Relaxed structures from a DFT study of these cases:
- Si2Cl6 adsorbed on a full inhibitor layer of butanethiol (bound by BuSH → C4H9S* + ½ H2; 6.1 per nm²) on bare Cu(111)
- the reaction Si2Cl6 → Si(SiCl3)Cl2* + Cl* at a full inhibitor layer of butanethiol (bound by BuSH → C4H9S* + ½ H2; 6.1 per nm²) on bare Cu(111)
- the reaction [C4H9S]* + Si2Cl6 → Cl* + [C4H9S]Si(SiCl3)Cl2 at a full inhibitor layer of butanethiol (bound by BuSH → C4H9S* + ½ H2; 6.1 per nm²) on bare Cu(111)
- the reaction Si2Cl6 → Si2Cl5* + Cl* at a full inhibitor layer of butanethiol (bound by BuSH → C4H9S* + ½ H2; 6.1 per nm²) on bare Cu(111)
- Si2Cl6 adsorbed on a full inhibitor layer of butanethiol (bound by BuSH → C4H9S* + ½ H2; 6.1 per nm²), less one molecule per cell, on bare Cu(111)
- the reaction Si2Cl6 → Si(SiCl3)Cl2* + Cl* at a full inhibitor layer of butanethiol (bound by BuSH → C4H9S* + ½ H2; 6.1 per nm²), less one molecule per cell, on bare Cu(111)
- the reaction Si2Cl6 → Si2Cl5* + Cl* at a full inhibitor layer of butanethiol (bound by BuSH → C4H9S* + ½ H2; 6.1 per nm²), less one molecule per cell, on bare Cu(111)
- the reaction [C4H9S]* + Si2Cl6 → Cl* + [C4H9S]Si(SiCl3)Cl2 at a full inhibitor layer of butanethiol (bound by BuSH → C4H9S* + ½ H2; 6.1 per nm²), less one molecule per cell, on bare Cu(111)

They can include metastable forms and reference structures, such as a clean host or a free molecule. Learned potentials proposed many of the starting structures, and made any amorphous part.

A slab (C36Cl6Cu108H81S9Si2), relaxed in r2SCAN+rVV10 with the first 54 atoms held:
242
Lattice="13.0813 0 0 -6.5407 11.3288 0 0 0 32.5" pbc="T T F"
Cu 2.907 0 6
Cu 7.267 0 6
Cu 11.628 0 6
Cu 0.727 1.259 6
Cu 5.087 1.259 6
Cu 9.448 1.259 6
Cu -1.454 2.518 6
Cu 2.907 2.518 6
Cu 7.267 2.518 6
Cu 0.727 3.776 6
Cu 5.087 3.776 6
Cu 9.448 3.776 6
Cu -1.454 5.035 6
Cu 2.907 5.035 6
Cu 7.267 5.035 6
Cu -3.634 6.294 6
Cu 0.727 6.294 6
Cu 5.087 6.294 6
Cu -1.454 7.553 6
Cu 2.907 7.553 6
Cu 7.267 7.553 6
Cu -3.634 8.811 6
Cu 0.727 8.811 6
Cu 5.087 8.811 6
Cu -5.814 10.07 6
Cu -1.453 10.07 6
Cu 2.907 10.07 6
Cu 1.454 0 8.056
Cu 5.814 0 8.056
Cu 10.174 0 8.056
Cu -0.727 1.259 8.056
Cu 3.634 1.259 8.056
Cu 7.994 1.259 8.056
Cu 1.454 2.518 8.056
Cu 5.814 2.518 8.056
Cu 10.174 2.518 8.056
Cu -0.727 3.776 8.056
Cu 3.634 3.776 8.056
Cu 7.994 3.776 8.056
Cu -2.907 5.035 8.056
Cu 1.454 5.035 8.056
Cu 5.814 5.035 8.056
Cu -0.727 6.294 8.056
Cu 3.634 6.294 8.056
Cu 7.994 6.294 8.056
Cu -2.907 7.553 8.056
Cu 1.454 7.553 8.056
Cu 5.814 7.553 8.056
Cu -5.087 8.811 8.056
Cu -0.727 8.811 8.056
Cu 3.634 8.811 8.056
Cu -2.907 10.07 8.056
Cu 1.454 10.07 8.056
Cu 5.814 10.07 8.056
Cu 2.167 1.251 10.135
Cu 6.529 1.25 10.135
Cu 10.889 1.25 10.137
Cu -0.005 2.516 10.095
Cu 4.356 2.517 10.093
Cu 8.717 2.516 10.095
Cu 2.179 3.759 10.097
Cu 6.54 3.758 10.096
Cu 10.9 3.758 10.098
Cu -0.013 5.027 10.135
Cu 4.347 5.027 10.136
Cu 8.708 5.027 10.135
Cu -2.185 6.292 10.095
Cu 2.176 6.294 10.095
Cu 6.536 6.293 10.095
Cu -0.002 7.535 10.097
Cu 4.359 7.535 10.099
Cu 8.72 7.534 10.097
Cu -2.194 8.803 10.136
Cu 2.167 8.804 10.137
Cu 6.527 8.803 10.137
Cu -4.365 10.069 10.096
Cu -0.004 10.069 10.095
Cu 4.356 10.069 10.097
Cu -2.182 11.31 10.095
Cu 2.179 11.311 10.097
Cu 6.539 11.311 10.098
Cu 5.094 1.256 12.144
Cu 9.455 1.256 12.15
Cu 0.735 3.725 12.144
Cu 5.096 3.725 12.144
Cu 9.455 3.725 12.145
Cu 2.913 5.033 12.15
Cu 7.273 5.031 12.148
Cu -1.448 7.502 12.145
Cu 2.914 7.504 12.147
Cu 7.275 7.501 12.145
Cu -3.624 11.279 12.145
Cu 0.734 11.281 12.146
Cu 5.095 11.28 12.148
Cu 0.735 1.256 12.15
Cu -1.445 2.559 12.155
Cu 2.917 2.562 12.152
Cu 7.275 2.559 12.153
Cu -1.447 5.031 12.15
Cu -3.627 6.337 12.152
Cu 0.734 6.339 12.15
Cu 5.095 6.338 12.154
Cu -3.629 8.808 12.152
Cu 0.732 8.81 12.151
Cu 5.093 8.809 12.155
Cu -5.806 10.114 12.155
Cu -1.446 10.114 12.151
Cu 2.914 10.114 12.154
S 3.579 1.259 13.919
S 7.949 1.263 13.927
S 12.31 1.26 13.928
S 1.392 5.041 13.919
S 5.756 5.032 13.921
S 10.12 5.038 13.922
S -0.788 8.813 13.922
S 3.575 8.814 13.928
S 7.93 8.813 13.924
H 1.019 2.192 15.24
H 5.384 2.186 15.213
H 9.736 2.209 15.236
H -1.183 5.983 15.241
H 3.163 5.99 15.244
H 7.534 5.97 15.244
H 0.989 9.749 15.249
H -3.389 9.777 15.249
H 1.038 0.422 15.278
H 5.397 0.415 15.252
H 9.768 0.438 15.273
C 4.759 1.298 15.343
H -1.16 4.213 15.291
H 3.206 4.22 15.272
H 7.566 4.2 15.273
H -3.336 8.008 15.286
H 1.011 7.978 15.288
H 5.37 7.976 15.297
H 5.347 9.746 15.265
C 0.395 1.302 15.366
C 9.12 1.314 15.362
C -1.805 5.093 15.367
C 2.552 5.091 15.361
C 6.917 5.075 15.361
C -3.996 8.875 15.369
C 0.366 8.857 15.368
C 4.724 8.854 15.38
C 3.989 1.322 16.65
H 7.687 0.445 16.701
H 12.043 0.444 16.714
H 3.325 0.451 16.697
C -0.382 1.322 16.669
C 8.34 1.326 16.663
H -1.045 2.195 16.683
H 3.334 2.201 16.671
H 7.672 2.195 16.677
H 1.11 4.21 16.681
H 5.476 4.202 16.691
H 9.827 4.241 16.7
C -2.599 5.119 16.659
C 1.763 5.09 16.656
C 6.129 5.082 16.658
H -3.265 5.991 16.657
H 1.096 5.961 16.678
H 5.462 5.952 16.673
H -1.079 7.994 16.699
H 3.267 7.991 16.697
H 7.653 7.988 16.699
C -4.786 8.877 16.664
C -0.43 8.876 16.659
C 3.928 8.865 16.672
H -5.465 9.738 16.677
H -1.101 9.743 16.658
H 3.269 9.741 16.686
H 5.562 0.457 17.84
H 1.188 2.219 17.839
H 5.57 2.204 17.815
H 7.683 5.978 17.847
H 1.115 9.795 17.843
H 1.187 0.472 17.876
H 9.911 0.484 17.872
C 0.526 1.347 17.895
C 4.906 1.334 17.869
C 9.241 1.351 17.894
H 9.892 2.231 17.851
H 3.336 4.236 17.852
H 7.693 4.231 17.869
H -1.046 4.287 17.899
C 2.659 5.097 17.89
C 7.027 5.101 17.891
C -1.712 5.156 17.9
H -1.057 6.033 17.852
H 3.303 5.983 17.868
H 1.123 8.049 17.906
H 5.486 8.002 17.882
H -3.207 8.054 17.873
C -3.89 8.91 17.898
C 0.457 8.92 17.9
C 4.817 8.87 17.913
H 5.471 9.749 17.888
H -3.25 9.8 17.858
C -0.252 1.376 19.204
C 4.133 1.361 19.18
C 8.452 1.357 19.198
H 3.489 2.243 19.237
C 1.865 5.068 19.189
C 6.237 5.116 19.192
C -2.518 5.188 19.192
H -3.191 6.05 19.217
H 5.585 5.992 19.246
C -4.679 8.903 19.201
C 4.018 8.858 19.21
C -0.346 8.965 19.193
H -1.028 9.82 19.204
H 3.489 0.481 19.281
H 7.823 0.466 19.283
H 12.195 0.49 19.307
H 7.793 2.228 19.256
H -0.906 2.253 19.256
H 1.244 4.17 19.255
H 5.599 4.231 19.28
H 9.947 4.289 19.296
H 1.201 5.934 19.271
H 3.384 7.968 19.277
H 7.781 8.006 19.281
H -0.951 8.062 19.318
H 3.363 9.731 19.279
H -5.346 9.768 19.264
H 4.807 1.384 20.04
H 0.417 1.411 20.067
H 9.116 1.381 20.065
H 2.534 5.076 20.054
H 6.899 5.138 20.061
H -1.866 5.251 20.066
H -4.016 8.928 20.069
H 4.674 8.862 20.084
H 0.309 9.052 20.063
Cl 2.744 2.621 22.141
Cl -0.2 4.147 22.172
Cl 4.491 5.947 22.161
Cl 1.548 7.477 22.15
Si 1.604 4.002 23.104
Si 2.694 6.093 23.104
Cl 1.309 3.398 25.024
Cl 2.999 6.692 25.024

A slab (C36Cl6Cu108H81S9Si2), relaxed in r2SCAN+rVV10 with the first 54 atoms held:
242
Lattice="13.0813 0 0 -6.5407 11.3288 0 0 0 32.5" pbc="T T F"
Cu 2.907 0 6
Cu 7.267 0 6
Cu 11.628 0 6
Cu 0.727 1.259 6
Cu 5.087 1.259 6
Cu 9.448 1.259 6
Cu -1.454 2.518 6
Cu 2.907 2.518 6
Cu 7.267 2.518 6
Cu 0.727 3.776 6
Cu 5.087 3.776 6
Cu 9.448 3.776 6
Cu -1.454 5.035 6
Cu 2.907 5.035 6
Cu 7.267 5.035 6
Cu -3.634 6.294 6
Cu 0.727 6.294 6
Cu 5.087 6.294 6
Cu -1.454 7.553 6
Cu 2.907 7.553 6
Cu 7.267 7.553 6
Cu -3.634 8.811 6
Cu 0.727 8.811 6
Cu 5.087 8.811 6
Cu -5.814 10.07 6
Cu -1.453 10.07 6
Cu 2.907 10.07 6
Cu 1.454 0 8.056
Cu 5.814 0 8.056
Cu 10.174 0 8.056
Cu -0.727 1.259 8.056
Cu 3.634 1.259 8.056
Cu 7.994 1.259 8.056
Cu 1.454 2.518 8.056
Cu 5.814 2.518 8.056
Cu 10.174 2.518 8.056
Cu -0.727 3.776 8.056
Cu 3.634 3.776 8.056
Cu 7.994 3.776 8.056
Cu -2.907 5.035 8.056
Cu 1.454 5.035 8.056
Cu 5.814 5.035 8.056
Cu -0.727 6.294 8.056
Cu 3.634 6.294 8.056
Cu 7.994 6.294 8.056
Cu -2.907 7.553 8.056
Cu 1.454 7.553 8.056
Cu 5.814 7.553 8.056
Cu -5.087 8.811 8.056
Cu -0.727 8.811 8.056
Cu 3.634 8.811 8.056
Cu -2.907 10.07 8.056
Cu 1.454 10.07 8.056
Cu 5.814 10.07 8.056
Cu 2.167 1.25 10.131
Cu 6.527 1.25 10.132
Cu 10.887 1.249 10.131
Cu -0.002 2.516 10.09
Cu 4.359 2.517 10.092
Cu 8.719 2.517 10.092
Cu 2.18 3.757 10.091
Cu 6.54 3.758 10.093
Cu 10.9 3.759 10.092
Cu -0.014 5.026 10.131
Cu 4.347 5.025 10.131
Cu 8.708 5.026 10.132
Cu -2.182 6.293 10.092
Cu 2.178 6.293 10.09
Cu 6.539 6.292 10.09
Cu -0.001 7.534 10.092
Cu 4.36 7.534 10.09
Cu 8.72 7.534 10.092
Cu -2.193 8.802 10.131
Cu 2.167 8.802 10.13
Cu 6.528 8.802 10.131
Cu -4.363 10.069 10.091
Cu -0.002 10.07 10.091
Cu 4.358 10.07 10.091
Cu -2.181 11.311 10.092
Cu 2.179 11.31 10.093
Cu 6.54 11.31 10.093
Cu 0.732 1.252 12.143
Cu 5.093 1.252 12.145
Cu 9.453 1.253 12.145
Cu -1.445 2.559 12.138
Cu 2.916 2.558 12.143
Cu 7.277 2.558 12.143
Cu 0.735 3.72 12.138
Cu 5.095 3.723 12.143
Cu 9.457 3.722 12.143
Cu -1.448 5.029 12.145
Cu 2.912 5.029 12.141
Cu 7.275 5.029 12.144
Cu -3.624 6.334 12.144
Cu 0.736 6.336 12.141
Cu 5.097 6.334 12.141
Cu -1.445 7.499 12.141
Cu 2.918 7.498 12.138
Cu 7.276 7.498 12.14
Cu -3.628 8.805 12.143
Cu 0.735 8.806 12.142
Cu 5.092 8.805 12.142
Cu -5.805 10.109 12.144
Cu -1.445 10.11 12.142
Cu 2.917 10.111 12.143
Cu -3.625 11.274 12.142
Cu 0.735 11.274 12.142
Cu 5.096 11.275 12.142
S 7.925 1.249 13.914
S 12.287 1.248 13.909
S 3.568 1.253 13.914
S 1.38 5.027 13.907
S 5.755 5.025 13.911
S 10.11 5.029 13.915
S -0.781 8.801 13.909
S 3.561 8.806 13.911
S 7.933 8.801 13.912
H 9.726 0.368 15.248
H 1.033 2.066 15.249
H 5.366 2.145 15.245
H 3.202 4.169 15.227
H -1.171 5.914 15.246
H 3.159 5.939 15.248
H -3.316 7.959 15.232
H 5.382 7.957 15.24
H 5.35 9.728 15.231
H 0.963 0.297 15.25
H 5.35 0.374 15.273
H 9.712 2.14 15.26
H -1.187 4.143 15.268
H 7.518 4.099 15.263
C 2.548 5.037 15.343
H 7.568 5.869 15.254
H 0.999 7.898 15.257
C 4.734 8.831 15.343
H -3.388 9.729 15.264
H 1.014 9.669 15.257
C 0.366 1.207 15.352
C 9.086 1.248 15.357
C 4.725 1.267 15.36
C -1.812 5.036 15.36
C 6.91 5.002 15.359
C -3.984 8.816 15.353
C 0.373 8.789 15.358
C -0.422 1.238 16.648
C 1.767 5.001 16.642
C 3.958 8.823 16.646
H 7.655 0.347 16.68
H 3.263 0.429 16.691
H 11.951 0.401 16.663
C 8.301 1.233 16.655
C 3.936 1.294 16.656
H -1.031 2.149 16.683
H 7.626 2.097 16.682
H 3.289 2.18 16.669
H 1.137 4.103 16.663
H 5.428 4.18 16.675
H 9.812 4.193 16.694
C 6.118 5.031 16.653
C -2.597 5.059 16.659
H -3.245 5.944 16.676
H 1.078 5.853 16.678
H 5.489 5.93 16.674
H 7.713 7.845 16.675
H -1.085 7.924 16.673
H 3.314 7.936 16.681
C -4.766 8.761 16.651
C -0.42 8.796 16.65
H -5.481 9.592 16.681
H -1.076 9.675 16.669
H 3.283 9.686 16.676
H 1.085 0.263 17.836
H 3.372 4.181 17.817
H -1.026 5.927 17.849
H -3.148 7.989 17.844
H 5.558 7.989 17.823
H -3.264 9.732 17.849
H 5.501 9.736 17.84
H 5.486 0.416 17.865
H 9.875 0.384 17.853
C 0.474 1.172 17.881
C 9.201 1.247 17.887
C 4.833 1.296 17.891
H 1.183 2.007 17.86
H 9.849 2.131 17.853
H 5.503 2.163 17.851
H 7.633 4.099 17.866
H -1.044 4.18 17.864
C 2.67 5.02 17.871
C 7.01 5 17.891
C -1.696 5.06 17.891
H 7.708 5.844 17.857
H 3.288 5.925 17.855
H 1.118 7.914 17.877
C -3.866 8.816 17.882
C 0.468 8.798 17.891
C 4.869 8.841 17.87
H 1.142 9.662 17.852
H 12.067 0.359 19.238
C -0.314 1.197 19.184
C 8.416 1.235 19.193
C 4.045 1.314 19.195
H 1.283 4.036 19.216
C 1.887 4.947 19.174
C 6.216 5.042 19.191
C -2.481 5.08 19.196
H 3.478 7.896 19.236
C -4.646 8.761 19.189
C -0.335 8.828 19.185
C 4.091 8.8 19.178
H -0.99 9.703 19.221
H 7.788 0.341 19.267
H 3.392 0.44 19.273
H -0.9 2.118 19.271
H 7.756 2.104 19.265
H 3.409 2.202 19.26
H 5.536 4.188 19.267
H 9.949 4.205 19.278
H 1.204 5.797 19.277
H 5.607 5.949 19.252
H -3.118 5.968 19.26
H 7.853 7.837 19.263
H -0.969 7.941 19.278
H -5.349 9.596 19.266
H 3.415 9.657 19.266
H 2.554 4.946 20.04
H 4.758 8.809 20.043
H 0.348 1.138 20.05
H 9.082 1.248 20.059
H 4.709 1.314 20.062
H 6.876 5.022 20.062
H -1.815 5.086 20.062
H -3.978 8.805 20.053
H 0.318 8.861 20.059
Cl 2.264 7.573 21.927
Cl 0.083 3.5 21.997
Cl -0.968 7.138 22.589
Cl 3.206 3.999 23.026
Si 0.928 6.762 23.231
Si 1.248 4.443 23.372
Cl 1.206 7.594 25.068
Cl 0.726 3.806 25.234

A slab (C32Cl6Cu108H72S8Si2), relaxed in r2SCAN+rVV10 with the first 54 atoms held:
228
Lattice="13.0813 0 0 -6.5407 11.3288 0 0 0 32.5" pbc="T T F"
Cu 2.907 0 6
Cu 7.267 0 6
Cu 11.628 0 6
Cu 0.727 1.259 6
Cu 5.087 1.259 6
Cu 9.448 1.259 6
Cu -1.454 2.518 6
Cu 2.907 2.518 6
Cu 7.267 2.518 6
Cu 0.727 3.776 6
Cu 5.087 3.776 6
Cu 9.448 3.776 6
Cu -1.454 5.035 6
Cu 2.907 5.035 6
Cu 7.267 5.035 6
Cu -3.634 6.294 6
Cu 0.727 6.294 6
Cu 5.087 6.294 6
Cu -1.454 7.553 6
Cu 2.907 7.553 6
Cu 7.267 7.553 6
Cu -3.634 8.811 6
Cu 0.727 8.811 6
Cu 5.087 8.811 6
Cu -5.814 10.07 6
Cu -1.453 10.07 6
Cu 2.907 10.07 6
Cu 1.454 0 8.056
Cu 5.814 0 8.056
Cu 10.174 0 8.056
Cu -0.727 1.259 8.056
Cu 3.634 1.259 8.056
Cu 7.994 1.259 8.056
Cu 1.454 2.518 8.056
Cu 5.814 2.518 8.056
Cu 10.174 2.518 8.056
Cu -0.727 3.776 8.056
Cu 3.634 3.776 8.056
Cu 7.994 3.776 8.056
Cu -2.907 5.035 8.056
Cu 1.454 5.035 8.056
Cu 5.814 5.035 8.056
Cu -0.727 6.294 8.056
Cu 3.634 6.294 8.056
Cu 7.994 6.294 8.056
Cu -2.907 7.553 8.056
Cu 1.454 7.553 8.056
Cu 5.814 7.553 8.056
Cu -5.087 8.811 8.056
Cu -0.727 8.811 8.056
Cu 3.634 8.811 8.056
Cu -2.907 10.07 8.056
Cu 1.454 10.07 8.056
Cu 5.814 10.07 8.056
Cu 2.173 1.247 10.138
Cu 6.53 1.245 10.135
Cu 10.888 1.245 10.139
Cu -0.007 2.503 10.075
Cu 4.359 2.524 10.115
Cu 8.718 2.522 10.103
Cu 2.186 3.748 10.093
Cu 6.523 3.746 10.104
Cu 10.894 3.745 10.098
Cu -0.033 5.025 10.08
Cu 4.355 5.026 10.099
Cu 8.723 5.025 10.103
Cu -2.191 6.303 10.097
Cu 2.184 6.301 10.092
Cu 6.522 6.304 10.104
Cu -0.008 7.546 10.077
Cu 4.358 7.525 10.116
Cu 8.719 7.526 10.108
Cu -2.192 8.806 10.141
Cu 2.171 8.803 10.138
Cu 6.529 8.806 10.135
Cu -4.36 10.062 10.093
Cu 0.003 10.064 10.104
Cu 4.364 10.066 10.094
Cu -2.175 11.314 10.095
Cu 2.182 11.316 10.095
Cu 6.545 11.313 10.101
Cu 5.091 1.279 12.146
Cu 0.725 3.802 12.086
Cu -1.445 5.026 12.106
Cu 2.861 5.027 12.098
Cu 7.282 5.028 12.06
Cu 0.724 6.251 12.086
Cu 5.085 8.777 12.147
Cu -5.806 10.119 12.14
Cu 2.914 10.12 12.133
Cu -3.625 11.264 12.131
Cu 0.736 11.267 12.144
Cu 5.097 11.265 12.15
Cu 0.731 1.287 12.155
Cu 9.456 1.27 12.15
Cu -1.431 2.564 12.153
Cu 2.877 2.599 12.188
Cu 7.268 2.584 12.156
Cu 5.087 3.782 12.201
Cu 9.473 3.755 12.181
Cu -3.61 6.297 12.191
Cu 5.088 6.275 12.201
Cu -1.434 7.487 12.151
Cu 2.874 7.454 12.185
Cu 7.266 7.473 12.159
Cu -3.628 8.787 12.155
Cu 0.728 8.769 12.159
Cu -1.442 10.115 12.154
S 3.563 1.239 13.886
S 12.294 1.245 13.921
S 7.924 1.271 13.899
S -0.801 8.798 13.926
S 3.544 8.812 13.886
S 7.91 8.795 13.901
S 9.999 5.015 14.04
S 4.977 5.03 14.105
H -0.918 4.134 14.696
H 7.15 4.133 14.693
H -0.922 5.911 14.69
H 7.162 5.904 14.683
C -1.487 5.022 14.988
C 6.592 5.024 14.997
H 5.427 0.555 15.243
H 5.404 9.522 15.234
H 1.047 0.45 15.266
H 9.784 0.577 15.262
H 0.927 2.214 15.313
H 5.189 2.315 15.272
H 9.559 2.337 15.293
H -3.537 7.72 15.292
H 0.909 7.829 15.323
H 5.194 7.758 15.262
C 4.674 8.716 15.346
H -3.307 9.478 15.263
H 1.037 9.591 15.264
C 0.353 1.286 15.382
C 4.684 1.349 15.352
C 9.044 1.374 15.37
C -4.049 8.684 15.37
C 0.339 8.759 15.386
C -1.761 5.028 16.479
C 6.384 5.036 16.498
H 3.347 0.263 16.629
C 3.887 1.219 16.635
C 3.88 8.831 16.632
H 3.323 9.777 16.627
H 7.721 0.284 16.659
H 12.051 0.263 16.659
C -0.447 1.192 16.668
C 8.243 1.248 16.651
H 3.124 2.004 16.672
H 7.462 2.017 16.675
H 11.904 2.008 16.709
H -2.364 4.152 16.746
H -2.366 5.905 16.738
H 3.132 8.032 16.673
H 7.449 8.047 16.676
H -1.192 8.052 16.721
C -4.849 8.813 16.652
C -0.459 8.866 16.673
H -5.369 9.779 16.658
H -1.038 9.797 16.658
H 5.788 4.164 16.797
H 5.797 5.918 16.784
H 8.296 4.159 16.929
H 8.304 5.901 16.914
H 0.13 4.159 17.026
H 0.127 5.908 17.016
C 7.716 5.035 17.237
C -0.473 5.034 17.293
H 1.207 0.455 17.832
H 5.573 0.562 17.803
H 9.921 0.621 17.845
H -3.165 9.432 17.841
H 5.562 9.517 17.79
H 1.197 9.61 17.829
C 0.434 1.227 17.915
C 4.764 1.297 17.881
C 9.118 1.365 17.896
H 5.253 2.277 17.922
H 9.616 2.343 17.9
H -3.488 7.714 17.908
H 5.265 7.798 17.917
C -3.975 8.697 17.898
C 0.425 8.838 17.917
C 4.764 8.772 17.874
H 0.971 2.182 17.958
H 0.962 7.884 17.965
C 7.54 5.049 18.746
C -0.751 5.042 18.788
Cl 3.391 5.015 18.883
H -1.324 4.16 19.085
H 6.976 4.174 19.08
H -1.333 5.923 19.073
H 6.982 5.933 19.065
H 3.505 0.077 19.162
H 12.192 0.067 19.185
H 7.859 0.2 19.227
C -0.359 1.023 19.198
C 3.974 1.065 19.161
C 8.33 1.186 19.187
C -4.761 8.895 19.187
C -0.365 9.049 19.202
C 3.976 8.999 19.156
H -5.218 9.887 19.221
H -0.896 10.005 19.184
H 3.496 9.981 19.156
H 3.176 1.804 19.264
H 11.975 1.809 19.33
H 7.535 1.931 19.266
H 8.498 5.05 19.273
H 7.515 8.161 19.272
H -1.111 8.263 19.34
H 3.188 8.251 19.265
H 0.169 5.052 19.373
H 4.61 1.134 20.046
H 4.617 8.941 20.039
H 0.292 1.03 20.075
H 8.972 1.286 20.066
H -4.12 8.793 20.066
H 0.288 9.048 20.077
Si 2.931 5.023 20.868
Cl 1.833 3.373 21.336
Cl 1.842 6.683 21.322
Cl 5.97 3.362 21.773
Cl 5.961 6.694 21.777
Si 4.865 5.024 22.166
Cl 4.311 5.02 24.124
